Relaxed structures: Cu3W on amorphous SiO2

The learned potential PET-MAD made the oxide and the electrode by melting and quenching. DFT then relaxed the atoms toward forces of 0.1 eV/Å.

A periodic stack of oxide and electrode (Cu71O68Si34W24), relaxed in r2SCAN:
197
Lattice="10.5 0 0 0 10.5 0 0 0 27.1746" pbc="T T T"
Si 0.337 5.99 0.181
O 1.03 1.717 0.261
Si 0.057 3.027 0.478
O 7.038 9.617 0.638
O 4.268 8.004 0.699
O 0.54 9.667 0.84
O 0.507 4.523 0.875
Si 5.122 5.007 1.276
O 10.465 7.115 1.296
O 6.373 6.106 1.448
O 9.484 2.632 1.645
O 3.681 5.674 1.607
Si 0.656 8.453 1.923
Si 3.617 7.278 1.986
Si 7.019 9.904 2.205
O 2.172 7.962 2.26
O 5.607 0.229 2.381
O 5.728 4.107 2.533
O 8.455 0.097 2.564
O 8.408 4.772 2.682
Si 6.893 5.267 2.773
Si 9.185 3.413 3.033
O 6.897 8.62 3.193
O 4.519 7.424 3.312
O 10.425 9.03 3.275
Si 9.659 10.423 3.664
Si 4.919 0.505 3.807
O 0.318 1.105 3.805
O 0.085 3.7 3.807
O 3.659 1.496 3.974
Si 5.958 7.603 4.04
O 8.29 2.56 4.098
O 6.712 6.161 4.092
O 6.155 1.157 4.644
O 4.448 9.685 4.626
Si 0.563 2.46 4.741
O 8.853 0.123 5.097
O 2.003 2.835 5.33
Si 8.565 1.697 5.46
Si 3.179 1.726 5.552
O 5.833 7.968 5.628
O 10.003 2.29 6.014
Si 5.895 1.402 6.218
Si 4.699 9.131 6.187
O 2.622 0.475 6.331
O 4.553 2.314 6.333
O 7.406 1.954 6.616
O 5.641 10.426 6.842
Cu 3.173 6.037 7.27
Cu 1.116 7.695 7.376
Cu 5.781 6.997 7.476
Cu 1.835 10.126 7.897
Cu 3.518 8.247 7.974
Cu 2.667 3.85 8.191
Cu 0.243 2.546 8.255
Cu 0.879 5.471 8.342
Cu 10.046 9.362 8.478
Cu 8.088 2.435 8.617
Cu 5.058 4.916 8.632
Cu 7.633 8.396 8.72
Cu 9.524 6.989 8.776
Cu 5.429 9.65 8.755
Cu 2.769 1.627 8.988
Cu 9.284 4.502 9.135
Cu 7.25 5.695 9.139
Cu 8.593 0.331 9.76
W 2.994 5.958 9.786
W 1.389 8.08 9.836
W 5.3 7.33 9.896
Cu 3.27 9.876 10.034
Cu 5.194 1.155 10.128
W 0.666 0.659 10.208
Cu 6.601 3.29 10.312
Cu 4.028 3.432 10.27
W 1.241 3.508 10.414
Cu 6.84 9.419 10.697
W 9.387 2.623 10.843
W 0.018 5.959 10.913
Cu 7.851 7.184 10.89
W 9.879 8.912 11.182
Cu 3.07 1.457 11.372
Cu 8.02 4.851 11.541
W 5.38 5.351 11.535
Cu 7.195 1.14 11.593
W 3.449 7.683 11.715
W 2.599 4.892 12.202
W 4.843 10.067 12.181
Cu 5.199 2.515 12.27
W 1.529 9.856 12.303
Cu 6.042 7.746 12.489
W 9.647 0.81 12.718
W 1.214 2.324 12.866
Cu 9.012 6.906 12.932
W 1.22 7.058 12.921
W 10.168 4.417 12.994
Cu 7.709 9.43 12.959
Cu 7.877 2.887 13.185
Cu 6.97 5.85 13.643
W 4.267 6.151 13.744
W 3.363 0.798 13.945
Cu 10.009 8.906 13.912
Cu 3.662 3.329 14.004
Cu 3.158 8.705 14.036
W 6.166 0.816 14.089
Cu 5.938 3.796 14.37
Cu 5.525 8.75 14.645
W 1.597 4.633 14.657
Cu 0.804 0.292 14.779
Cu 8.588 0.254 14.937
Cu 9.992 2.505 14.936
Cu 8.449 4.514 15.014
Cu 10.162 6.521 15.049
Cu 7.943 8.016 14.98
Cu 2.013 2.254 15.605
Cu 1.317 8.448 15.575
Cu 7.561 2.32 15.711
Cu 6.092 6.604 15.83
W 4.775 1.952 16.02
Cu 4.064 4.821 15.954
Cu 3.806 7.484 16.013
W 3.603 10.152 16.255
Cu 9.649 9.234 16.405
Cu 1.849 6.286 16.535
W 6.36 10.404 16.517
Cu 10.415 4.623 16.598
Cu 6.414 4.3 16.726
Cu 8.333 6.029 16.802
Cu 1.136 10.427 17.214
Cu 0.293 2.27 17.312
Cu 2.187 4.023 17.348
Cu 8.767 0.836 17.387
Cu 10.357 7.231 17.437
Cu 7.644 8.236 17.453
Cu 8.559 3.487 17.586
Cu 2.78 1.664 17.821
Cu 5.141 8.439 17.849
Cu 2.452 8.376 17.857
Cu 6.589 2.028 18.014
Cu 3.905 6.119 17.992
Cu 4.499 3.556 18.079
Cu 6.301 6.259 18.207
Cu 4.754 0.389 18.488
Cu 7.092 10.146 18.865
O 8.536 4.164 19.835
O 0.414 5.525 20.198
O 0.484 2.78 20.275
Si 10.091 4.127 20.472
O 1.652 0.356 21.249
O 1.664 7.991 21.251
Si 7.925 4.507 21.38
Si 1.088 6.429 21.428
Si 0.744 1.718 21.511
O 7.807 6.117 21.537
O 8.74 8.57 21.561
O 9.749 0.992 21.692
O 6.589 3.773 21.907
O 9.399 4.069 22.002
O 2.216 5.373 21.957
Si 1.539 9.431 22.087
Si 9.223 10.012 22.229
O 10.342 6.628 22.42
Si 8.803 7.123 22.351
O 1.508 2.755 22.605
O 4.02 3.547 22.758
Si 2.478 4.079 22.934
O 0.11 9.478 22.899
O 7.836 10.335 22.971
Si 5.584 3.258 23.109
O 2.576 9.583 23.322
O 5.913 1.671 23.359
O 8.359 7.015 23.901
Si 7.189 0.887 23.99
O 8.37 1.954 24.342
O 2.264 4.818 24.404
O 5.923 4.027 24.475
O 1.658 7.569 24.595
Si 2.09 9.149 24.818
Si 2.391 6.234 25.22
O 6.891 0.073 25.358
O 3.945 6.638 25.483
Si 8.446 6.738 25.496
O 1.017 10.172 25.514
O 5.85 8.297 25.819
O 3.375 9.202 25.785
Si 8.685 2.176 25.91
O 7.326 5.633 25.908
Si 6.494 4.246 25.965
O 9.81 6.117 26.112
O 8.35 8.255 26.086
O 9.874 3.225 26.185
Si 4.355 8.011 26.265
Si 7.074 9.233 26.27
O 9.3 0.761 26.541
O 7.343 2.934 26.473
O 1.803 6.18 26.72
Si 0.365 0.306 26.875
O 5.228 4.349 26.989

A periodic stack of oxide and electrode (Cu71O68Si34W24), relaxed in r2SCAN:
197
Lattice="10.5 0 0 0 10.5 0 0 0 25.164" pbc="T T T"
Si 6.538 4.92 0.247
O 8.921 2.7 0.44
Si 3.784 6.025 0.372
O 2.941 4.673 0.745
O 5.298 5.744 0.813
O 5.338 9.861 0.803
Si 4.001 0.31 0.87
Si 0.294 7.188 0.875
O 9.174 7.324 0.913
O 7.919 10.059 0.896
O 0.604 5.604 0.986
O 0.868 2.923 1.223
O 3.318 7.323 1.184
O 2.707 9.903 1.187
O 7.709 5.045 1.366
Si 1.534 4.396 1.502
Si 9.879 2.433 1.719
O 4.124 1.436 2.043
Si 8.354 6.397 1.963
O 1.036 8.059 2.048
Si 2.6 8.512 1.985
O 9.735 0.867 2.221
Si 8.249 0.158 2.361
O 7.167 7.25 2.638
O 7.282 1.418 2.653
O 9.41 3.399 2.925
O 1.659 4.416 3.119
O 9.502 6.121 3.058
O 5.592 3.26 3.39
O 3.402 8.833 3.381
Si 4.405 2.094 3.509
O 7.93 9.572 3.541
O 3.416 6.335 3.817
Si 6.719 2.18 3.96
Si 7.289 8.124 3.995
O 3.026 2.479 4.246
Si 4.121 7.744 4.356
O 5.445 1.202 4.506
Si 9.413 3.42 4.55
Si 1.837 3.558 4.491
O 5.714 8.063 4.539
Si 9.642 6.368 4.644
O 7.988 2.63 4.886
O 0.42 2.852 4.912
O 0.716 6.768 4.931
O 8.431 7.439 4.976
Si 2.283 6.284 5.063
O 9.312 4.887 5.24
O 2.261 4.728 5.559
O 3.208 7.532 5.771
Cu 5.42 0.874 6.804
Cu 7.409 2.179 7.483
Cu 3.982 7.561 7.658
Cu 7.575 10.304 7.667
Cu 9.787 0.873 7.934
Cu 5.265 3.106 8.045
Cu 7.116 4.703 7.994
Cu 3.03 3.813 8.129
Cu 1.138 9.808 8.142
Cu 3.464 0.004 8.214
Cu 5.501 9.296 8.18
Cu 1.575 1.742 8.345
Cu 7.044 7.325 8.325
Cu 9.146 8.608 8.261
Cu 9.126 3.233 8.609
Cu 4.885 5.548 8.618
Cu 2.265 6.011 8.608
Cu 0.725 4.078 8.914
W 9.227 5.878 8.901
Cu 5.907 1.021 9.138
Cu 0.642 7.682 9.092
Cu 3.61 1.977 9.564
Cu 2.906 8.405 9.563
Cu 8.386 1.11 9.806
Cu 7.008 3.121 9.861
Cu 5.246 7.667 9.933
Cu 7.275 9.315 9.923
Cu 10.103 9.922 10.07
Cu 0.16 2.057 10.304
Cu 2.109 10.498 10.327
Cu 2.469 3.991 10.52
W 6.947 5.791 10.474
Cu 4.874 4.072 10.577
Cu 4.636 10.112 10.565
Cu 0.871 5.802 10.662
Cu 3.453 6.19 10.661
W 9.115 7.486 10.857
W 9.113 4.441 11.055
Cu 6.747 1.021 11.472
W 1.169 8.231 11.606
Cu 4.606 1.857 11.659
Cu 2.179 1.961 11.681
Cu 3.889 8.28 11.861
Cu 6.595 8.145 11.991
Cu 8.466 10.004 11.985
Cu 9.09 1.923 12.141
Cu 0.445 0.231 12.169
Cu 0.761 3.716 12.281
W 6.734 3.465 12.391
W 5.125 5.893 12.69
W 3.072 0.054 13.033
W 3.558 3.881 13.046
W 7.807 6.085 12.956
W 2.406 6.348 13.025
Cu 5.58 10.09 12.966
W 10.379 6.039 13.069
Cu 9.508 8.348 13.303
Cu 5.067 1.829 13.984
W 9.131 3.671 13.991
Cu 7.476 1.446 14.073
W 1.437 8.974 14.123
Cu 9.561 0.108 14.226
W 1.14 1.765 14.187
Cu 7.478 9.07 14.21
W 3.945 8.222 14.394
W 6.359 4.371 14.707
W 1.331 4.319 14.794
Cu 6.263 7.078 14.776
W 3.921 5.723 15.341
W 8.833 5.916 15.372
Cu 5.716 10.236 15.398
Cu 3.633 3.091 15.452
W 3.146 0.497 15.61
W 1.429 6.671 15.742
Cu 9.841 8.522 15.7
W 9.646 2.177 15.892
Cu 8.07 0.05 16.14
Cu 0.599 0.062 16.244
Cu 6.198 2.033 16.221
Cu 7.714 8.095 16.565
Cu 1.561 2.372 16.721
Cu 7.896 3.864 16.716
W 2.865 8.632 16.668
Cu 5.348 8.144 16.766
Cu 6.563 5.982 16.909
Cu 10.452 4.483 16.964
Cu 5.156 4.12 17.124
Cu 2.571 4.478 17.228
Cu 9.71 6.792 17.53
Cu 3.931 2.091 17.617
Cu 4.761 10.317 17.623
Cu 4.008 6.398 17.772
Cu 0.658 8.698 17.83
Cu 2.256 0.232 18.066
Cu 1.503 6.389 18.269
O 7.425 9.971 19.286
O 9.339 1.306 19.572
O 1.748 1.543 19.789
O 6.584 7.064 19.783
O 6.921 2.151 20.036
O 4.363 2.337 20.012
Si 7.87 0.836 20.132
Si 6.957 8.617 20.136
O 1.348 5.593 20.239
Si 0.186 1.691 20.366
O 5.761 4.574 20.495
Si 5.708 2.964 20.727
Si 3.014 1.919 20.804
O 0.057 3.246 20.897
Si 6.427 5.97 21.023
O 5.916 9.308 21.248
Si 1.262 4.261 21.283
O 8.127 8.448 21.327
O 0.261 0.588 21.524
O 2.542 3.302 21.518
O 3.09 7.12 21.524
Si 1.58 6.607 21.557
O 7.853 0.463 21.748
O 7.862 5.506 21.652
O 3.354 0.743 21.852
O 0.641 7.855 21.929
O 5.535 6.751 22.15
Si 7.254 9.511 22.232
O 5.538 2.675 22.335
O 1.265 5.312 22.545
Si 4.147 7.375 22.725
Si 0.237 0.364 23.099
O 7.921 2.723 23.169
Si 8.447 5.621 23.165
O 3.964 8.952 23.184
Si 3.235 10.418 23.248
Si 10.319 8.077 23.322
O 9.122 7.043 23.353
O 9.754 9.608 23.428
O 1.661 10.292 23.567
O 10.381 1.816 23.719
Si 6.417 2.484 23.683
O 9.535 4.488 23.657
O 6.954 9.162 23.779
Si 9.253 2.934 24.037
O 3.733 6.42 23.97
O 7.144 5.615 24.101
O 6.421 1.033 24.336
O 3.789 0.824 24.497
O 0.775 7.759 24.599
O 6.033 3.462 24.921
Si 6.662 10.128 25.058

A periodic stack of oxide and electrode (Cu71O68Si34W24), relaxed in r2SCAN:
197
Lattice="10.5 0 0 0 10.5 0 0 0 27.0221" pbc="T T T"
O 7.193 7.276 0.018
O 5.633 5.131 0.275
Si 3.844 8.247 0.388
Si 5.515 3.572 0.686
O 7.035 3.024 0.803
O 9.7 3.729 0.784
Si 0.586 4.591 0.886
Si 6.197 6.47 0.989
O 7.552 9.747 1.012
O 1.916 3.708 1.175
O 4.943 7.451 1.274
O 3.131 9.323 1.345
Si 8.469 3.003 1.569
O 8.878 1.456 1.761
O 2.806 1.394 1.893
O 4.537 3.454 1.981
Si 2.98 2.976 2.149
O 0.371 5.626 2.109
Si 8.328 0.005 2.207
O 7.045 6.05 2.305
Si 2.894 10.404 2.506
O 9.564 9.559 2.602
O 8.176 3.732 2.995
O 1.55 10.015 3.282
O 7.327 0.216 3.458
Si 7.721 5.201 3.513
Si 0.148 6.114 3.632
O 4.092 10.424 3.599
O 2.649 3.367 3.678
O 0.492 7.671 3.721
Si 0.211 9.237 3.684
O 9.086 5.895 4.061
O 5.158 7.368 4.279
O 1.229 5.394 4.6
O 0.383 1.748 4.721
O 6.551 5.077 4.653
Si 2.45 4.389 4.91
Si 7.085 0.226 5.053
Si 5.266 5.947 5.12
Si 4.21 0.251 5.179
O 3.876 5.133 5.206
O 10.206 9.716 5.15
O 5.669 0.973 5.38
O 6.875 9.157 5.525
Si 5.509 8.274 5.622
Si 9.983 0.729 5.689
O 2.925 1.055 5.707
O 8.371 0.933 5.773
Si 1.544 1.887 5.923
O 4.302 9.308 5.963
O 1.978 3.432 6.144
O 5.611 6.856 6.508
O 0.486 1.111 6.962
Cu 7.306 9.516 8.348
Cu 6.527 6.675 8.521
Cu 8.73 7.601 8.51
Cu 3.381 9.863 8.509
Cu 5.497 2.609 8.71
Cu 7.521 4.279 8.658
Cu 9.715 5.353 8.848
Cu 3.935 6.527 8.783
Cu 3.29 4.12 8.965
Cu 0.916 3.592 9.059
Cu 3.17 1.799 9.212
Cu 1.182 9.244 9.228
Cu 5.297 8.774 9.318
Cu 7.644 1.065 9.516
Cu 9.459 10.009 9.515
Cu 1.607 5.914 9.626
Cu 9.23 2.991 9.824
Cu 5.496 4.738 9.774
Cu 0.812 1.23 9.933
Cu 5.248 0.619 10.088
Cu 10.275 7.402 10.266
W 2.947 7.998 10.567
Cu 2.912 0.02 10.746
Cu 6.864 2.922 10.702
W 7.938 5.975 10.672
Cu 5.393 6.901 10.723
W 7.734 8.589 10.729
Cu 4.409 2.813 11.141
Cu 1.98 3.181 11.117
Cu 3.453 5.204 11.1
W 10.29 4.842 11.317
W 9.507 1.277 11.699
Cu 7.006 0.469 11.825
W 0.313 9.418 11.76
W 4.926 9.254 11.929
Cu 6.001 4.865 12.202
Cu 1.704 1.2 12.308
W 1.437 6.966 12.316
W 8.441 3.654 12.592
Cu 9.319 7.277 12.573
Cu 4.006 6.789 12.696
W 6.638 7.646 12.792
Cu 4.053 1.012 12.906
Cu 6.109 2.268 12.977
Cu 2.578 9.331 12.972
Cu 2.07 4.591 13.066
Cu 8.564 9.559 13.151
W 0.087 2.93 13.54
Cu 4.235 3.759 13.555
Cu 10.383 5.556 13.946
Cu 7.783 5.69 13.865
W 0.291 0.211 14.121
Cu 8.296 1.488 14.095
W 6.105 10.31 14.324
Cu 2.404 2.262 14.412
Cu 5.309 5.89 14.489
Cu 4.321 8.296 14.471
W 0.633 8.22 14.576
Cu 6.527 3.707 14.795
Cu 2.722 6.34 14.82
Cu 6.689 7.934 15.272
W 2.921 10.384 15.272
W 4.816 1.807 15.385
Cu 1.516 4.223 15.434
Cu 8.944 7.111 15.385
W 9.009 3.942 15.573
W 8.582 9.837 15.719
Cu 4.114 4.348 15.989
W 10.069 1.74 16.201
Cu 6.972 5.591 16.238
Cu 0.542 6.249 16.273
W 7.233 1.503 16.492
W 5.077 9.581 16.622
W 2.497 8.216 16.665
Cu 0.701 10.074 16.745
W 4.746 7.006 16.824
Cu 2.601 2.535 16.917
Cu 5.982 3.55 17.39
Cu 2.535 5.576 17.375
Cu 7.497 7.748 17.45
Cu 9.949 8.18 17.423
Cu 0.502 4.03 17.554
Cu 9.088 5.751 17.553
Cu 2.774 0.275 17.766
W 8.647 3.087 17.919
Cu 5.013 1.327 17.991
Cu 9.106 0.13 18.128
Cu 0.676 1.689 18.415
Cu 6.79 10.077 18.461
Cu 4.623 5.164 18.567
Cu 6.996 5.438 18.641
Cu 3.461 7.283 18.988
Cu 5.886 7.652 19.14
Cu 4.373 9.561 19.059
Cu 8.406 8.541 19.414
O 0.363 7.478 19.777
O 1.275 2.048 20.443
O 0.747 4.829 20.613
O 2.059 9.821 20.824
Si 0.988 8.559 20.908
Si 0.234 6.316 20.989
Si 0.624 3.345 21.265
Si 1.934 0.861 21.418
O 9.575 2.999 21.465
O 10.108 9.238 21.46
O 9.255 6.218 21.669
O 1.252 7.258 21.926
O 3.239 1.634 22.023
O 7.014 2.856 22.112
O 4.091 6.959 22.278
O 8.674 0.644 22.358
Si 8.504 2.231 22.39
O 6.91 7.385 22.41
O 0.846 0.706 22.627
O 1.438 3.406 22.676
O 3.853 4.336 22.688
Si 10.004 10.296 22.674
Si 8.198 6.494 22.875
Si 2.984 2.979 22.952
Si 5.437 7.483 23.091
O 7.546 5.145 23.446
Si 3.83 5.784 23.437
Si 7.143 3.614 23.585
O 5.218 8.98 23.643
O 8.519 2.778 23.953
O 8.966 7.2 24.103
O 9.966 9.617 24.112
O 5.187 6.304 24.244
O 3.336 2.535 24.462
O 5.878 3.335 24.51
O 2.602 5.799 24.495
O 5.245 0.768 24.881
Si 9.909 8.226 24.915
Si 4.798 2.287 25.109
O 0.878 7.624 25.109
Si 5.477 9.693 25.068
O 7.006 9.422 25.504
Si 1.806 6.475 25.746
O 4.503 9.075 26.19
O 9.312 8.57 26.377
O 0.881 5.386 26.523
O 4.711 2.649 26.663
O 2.805 7.163 26.815
Si 7.761 8.761 26.77

A periodic stack of oxide and electrode (Cu71O68Si34W24), relaxed in r2SCAN:
197
Lattice="10.5 0 0 0 10.5 0 0 0 27.8084" pbc="T T T"
O 4.397 1.584 0.035
O 7.309 8.324 0.708
Si 8.716 7.524 0.828
Si 5.86 8.961 0.996
O 2.385 0.327 1.11
Si 5.04 1.44 1.515
O 9.669 8.603 1.517
O 5.816 0.014 1.561
O 8.969 6.153 1.681
O 5.705 2.892 1.987
O 5.275 7.913 2.05
O 0.133 0.319 2.159
O 1.143 6.029 2.233
O 3.405 4.469 2.319
Si 1.68 0.667 2.551
O 3.819 1.721 2.641
Si 10.111 5.667 2.748
Si 9.662 9.68 2.693
Si 4.355 3.281 2.897
O 10.055 4.069 2.998
Si 2.502 5.637 3.049
O 1.314 2.125 3.226
O 8.207 10.276 3.163
O 3.464 6.875 3.437
Si 4.963 7.471 3.541
O 2.307 10.133 3.658
Si 10.494 2.807 3.922
O 10.311 9.032 4.014
O 9.118 1.982 4.156
O 5.992 6.399 4.244
O 9.769 6.388 4.151
O 4.593 3.612 4.444
O 1.958 5.106 4.45
Si 8.141 0.733 4.504
O 5.117 8.805 4.451
O 6.593 1.16 4.848
Si 2.582 10.176 5.265
O 3.739 0.844 5.363
O 0.55 3.184 5.414
Si 10.18 9.436 5.576
O 8.87 10.405 5.717
Si 1.427 4.478 5.824
Si 6.403 6.244 5.833
Si 9.614 6.504 5.752
Si 5.295 1.056 5.875
O 1.086 10.207 5.948
O 8.017 6.121 6.032
Si 4.494 3.81 6.053
Si 4.949 8.821 6.082
O 3.298 8.94 6.144
O 9.911 8.007 6.297
O 5.527 5.003 6.447
O 0.308 5.554 6.403
O 2.921 4.104 6.51
O 5.768 7.539 6.613
O 5.141 2.454 6.688
O 5.608 10.177 6.696
Cu 2.994 9.487 8.486
Cu 9.392 5.43 8.575
Cu 0.375 3.308 8.812
Cu 2.777 3.751 8.762
Cu 5.218 5.253 8.992
Cu 8.562 3.158 9.102
Cu 4.175 1.487 9.273
Cu 9.909 1.135 9.431
Cu 1.081 5.592 9.41
Cu 1.831 1.415 9.599
Cu 7.518 1.155 9.763
Cu 4.392 7.696 9.822
Cu 8.643 9.503 9.81
W 5.704 9.954 9.789
W 7.018 7.493 9.915
Cu 0.689 9.62 9.875
Cu 7.574 5.077 9.951
Cu 9.97 7.389 10.059
Cu 2.042 7.739 10.144
Cu 3.199 5.608 10.459
Cu 6.513 3.079 10.679
Cu 4.128 3.403 10.673
W 3.31 9.995 10.831
Cu 1.556 3.607 10.85
Cu 9.812 4.688 10.905
Cu 8.905 2.304 11.449
W 5.581 5.859 11.35
Cu 0.562 0.668 11.662
W 5.235 1.045 11.761
Cu 7.723 0.025 11.908
Cu 1.198 6.3 11.85
W 8.293 6.864 12.028
W 5.874 8.707 12.001
Cu 9.666 9.085 12.006
Cu 2.737 1.917 12.203
Cu 1.479 8.877 12.374
Cu 2.917 4.439 12.644
W 3.745 7.279 12.609
Cu 5.3 3.68 12.716
W 7.827 4.403 12.661
Cu 0.359 2.754 12.796
Cu 7.182 2.078 13.282
Cu 10.342 4.989 13.286
W 3.667 10.112 13.419
Cu 9.327 0.918 13.544
Cu 10.414 7.312 13.808
W 5.968 6.324 13.918
Cu 6.331 0.05 14.024
Cu 1.484 0.759 13.991
W 7.934 8.447 14.051
Cu 1.991 5.967 14.277
W 4.293 1.942 14.362
Cu 10.363 9.565 14.517
Cu 2.046 8.452 14.649
Cu 5.167 8.591 14.612
Cu 4.122 4.63 14.698
W 9.203 3.255 14.821
W 1.81 3.297 14.851
Cu 6.438 3.848 14.855
W 8.256 5.888 14.875
Cu 3.841 6.888 15.501
Cu 8.313 10.473 15.667
Cu 0.012 1.239 15.876
Cu 6.923 1.848 15.934
W 0.069 5.347 15.868
Cu 5.222 0.104 16.154
W 2.735 1.35 16.328
W 9.399 7.913 16.318
W 6.801 8.069 16.451
Cu 3.467 9.046 16.511
W 5.789 5.574 16.652
Cu 1.647 7.247 16.74
Cu 1.114 9.633 16.691
W 4.657 3.071 16.79
Cu 7.902 4.053 16.841
W 2.631 4.732 16.872
W 0.413 3.428 17.502
Cu 8.837 1.924 17.564
Cu 8.195 6.173 17.746
Cu 9.492 10.101 17.718
Cu 7.043 0.211 17.831
Cu 3.812 6.964 17.964
Cu 0.777 1.027 18.284
Cu 0.046 6.058 18.275
Cu 5.197 9.102 18.281
Cu 4.852 1.145 18.441
Cu 6.643 2.788 18.402
Cu 2.871 10.313 18.445
Cu 7.871 8.544 18.593
Cu 2.732 2.563 18.661
Cu 4.497 4.704 18.797
Cu 6.074 6.816 18.842
Cu 8.987 4.103 18.999
Cu 1.856 4.783 19.349
Cu 0.412 2.808 19.903
O 8.643 8.787 20.444
O 1.059 7.943 20.89
Si 10.141 8.655 21.222
O 6.658 7.199 21.259
O 0.024 10.214 21.381
O 3.868 7.752 21.471
O 2.29 5.728 21.563
Si 2.293 7.349 21.767
Si 7.819 8.237 21.78
O 4.856 5.306 21.89
Si 5.2 6.906 21.967
O 0.583 2.11 22.249
O 9.311 7.87 22.444
O 2.863 3.426 22.542
Si 3.392 4.939 22.498
Si 0.106 0.618 22.688
O 7.062 9.184 22.869
Si 1.411 3.135 23.214
O 1.996 7.649 23.345
O 0.55 4.479 23.55
O 5.45 7.297 23.526
O 9.264 0.568 23.654
O 1.014 10.382 23.858
O 3.383 5.57 24.003
Si 6.315 8.509 24.167
O 1.674 2.406 24.62
Si 2.561 6.827 24.645
O 9.423 6.149 24.854
Si 10.2 10.409 24.868
Si 0.186 5.138 25.012
O 5.298 9.483 24.964
O 7.437 7.89 25.155
O 9.811 8.934 25.368
O 1.385 6.122 25.507
Si 8.962 7.546 25.576
O 3.37 7.812 25.63
O 10.361 1.054 26.018
Si 0.814 2.393 25.993
O 0.038 3.842 26.029
Si 4.163 9.148 26.098
O 3.105 10.359 26.366
O 9.115 7.175 27.129
O 1.905 2.183 27.157
Si 2.917 0.977 27.541
O 4.956 8.882 27.476
